Relaxed crystal structures

LaMoO5 (P21/c), relaxed in r2SCAN:
{"group": "P2_1/c", "cell": {"a": 5.417, "b": 13.11, "c": 7.163, "beta": 115.57}, "sites": [["La", "4e", 0.1591, 0.0686, 0.2844], ["Mo", "4e", 0.4157, 0.1329, 0.8544], ["O", "4e", 0.0466, 0.5516, 0.9859], ["O", "4e", 0.2142, 0.0564, 0.9497], ["O", "4e", 0.2844, 0.6601, 0.4278], ["O", "4e", 0.2613, 0.2495, 0.2577], ["O", "4e", 0.4842, 0.5749, 0.8299]]}

TeSO5 (P-1), relaxed in r2SCAN:
{"group": "P-1", "cell": {"a": 8.266, "b": 8.463, "c": 11.887, "alpha": 82.64, "beta": 70.37, "gamma": 81.75}, "sites": [["Te", "2i", 0.0483, 0.2228, 0.227], ["Te", "2i", 0.0756, 0.8224, 0.1587], ["Te", "2i", 0.3982, 0.256, 0.3453], ["Te", "2i", 0.4378, 0.6877, 0.2611], ["S", "2i", 0.1845, 0.3462, 0.6025], ["S", "2i", 0.2288, 0.83, 0.5218], ["S", "2i", 0.246, 0.3861, 0.9594], ["S", "2i", 0.3097, 0.9002, 0.8793], ["O", "2i", 0.0348, 0.8556, 0.5874], ["O", "2i", 0.0795, 0.4835, 0.6573], ["O", "2i", 0.1082, 0.1924, 0.671], ["O", "2i", 0.129, 0.9242, 0.8767], ["O", "2i", 0.135, 0.0002, 0.2166], ["O", "2i", 0.1718, 0.342, 0.4774], ["O", "2i", 0.1737, 0.523, 0.0273], ["O", "2i", 0.1974, 0.233, 0.0405], ["O", "2i", 0.2012, 0.3803, 0.8517], ["O", "2i", 0.2323, 0.6829, 0.2204], ["O", "2i", 0.253, 0.2739, 0.2466], ["O", "2i", 0.2519, 0.698, 0.4425], ["O", "2i", 0.2892, 0.9731, 0.4481], ["O", "2i", 0.3022, 0.8818, 0.0081], ["O", "2i", 0.3072, 0.7781, 0.6157], ["O", "2i", 0.3679, 0.328, 0.5884], ["O", "2i", 0.394, 0.7445, 0.8282], ["O", "2i", 0.4104, 0.0283, 0.8135], ["O", "2i", 0.4446, 0.3723, 0.9182], ["O", "2i", 0.4511, 0.4701, 0.3138]]}

AsPO5 (P212121), relaxed in r2SCAN:
{"group": "P2_12_12_1", "cell": {"a": 4.549, "b": 8.181, "c": 8.471}, "sites": [["As", "4a", 0.1229, 0.1501, 0.4017], ["P", "4a", 0.1121, 0.534, 0.7828], ["O", "4a", 0.0436, 0.5037, 0.9597], ["O", "4a", 0.0886, 0.82, 0.0394], ["O", "4a", 0.1571, 0.5964, 0.2465], ["O", "4a", 0.1636, 0.0206, 0.8216], ["O", "4a", 0.2136, 0.7117, 0.7521]]}

TiO(SO4) (C2/c), relaxed in r2SCAN:
{"group": "C2/c", "cell": {"a": 5.145, "b": 13.783, "c": 9.489, "beta": 89.94}, "sites": [["Ti", "4c", 0.25, 0.25, 0], ["Ti", "4e", 0, 0.0887, 0.25], ["S", "8f", 0.2499, 0.3919, 0.4331], ["O", "8f", 0.0092, 0.3481, 0.0851], ["O", "8f", 0.0515, 0.1851, 0.5912], ["O", "8f", 0.201, 0.1709, 0.1566], ["O", "8f", 0.2219, 0.0313, 0.6698], ["O", "8f", 0.2268, 0.0699, 0.4216]]}

TiO(SO4) (Pnma), relaxed in r2SCAN:
{"group": "Pnma", "cell": {"a": 11.115, "b": 5.254, "c": 6.585}, "sites": [["Ti", "4c", 0.0563, 0.25, 0.1564], ["S", "4c", 0.1552, 0.75, 0.4768], ["O", "4a", 0, 0, 0], ["O", "4c", 0.9081, 0.25, 0.3259], ["O", "4c", 0.2146, 0.25, 0.0205], ["O", "8d", 0.1257, 0.5189, 0.3641]]}

TiO(SO4) (Pna21), relaxed in r2SCAN:
{"group": "Pna2_1", "cell": {"a": 11.09, "b": 6.503, "c": 5.177}, "sites": [["Ti", "4a", 0.057, 0.1567, 0.269], ["S", "4a", 0.1555, 0.4724, 0.7344], ["O", "4a", 0.9906, 0.9683, 0.0492], ["O", "4a", 0.9088, 0.3298, 0.2602], ["O", "4a", 0.2148, 0.014, 0.2697], ["O", "4a", 0.1379, 0.3938, 0.4703], ["O", "4a", 0.1152, 0.3262, 0.9293]]}

PaSbO5 (C2/c), relaxed in r2SCAN:
{"group": "C2/c", "cell": {"a": 8.83, "b": 6.525, "c": 7.607, "beta": 115.4}, "sites": [["Pa", "4e", 0, 0.4634, 0.25], ["Sb", "4a", 0, 0, 0], ["O", "4e", 0, 0.0864, 0.25], ["O", "8f", 0.0095, 0.2992, 0.9691], ["O", "8f", 0.246, 0.0213, 0.6261]]}

PaSbO5 (Cmce), relaxed in r2SCAN:
{"group": "Cmce", "cell": {"a": 7.937, "b": 13.013, "c": 7.568}, "sites": [["Pa", "8e", 0.25, 0.0199, 0.25], ["Sb", "8c", 0.25, 0.25, 0], ["O", "8e", 0.25, 0.2034, 0.25], ["O", "8f", 0, 0.0182, 0.2024], ["O", "8f", 0, 0.2323, 0.9887], ["O", "16g", 0.2244, 0.0993, 0.5386]]}
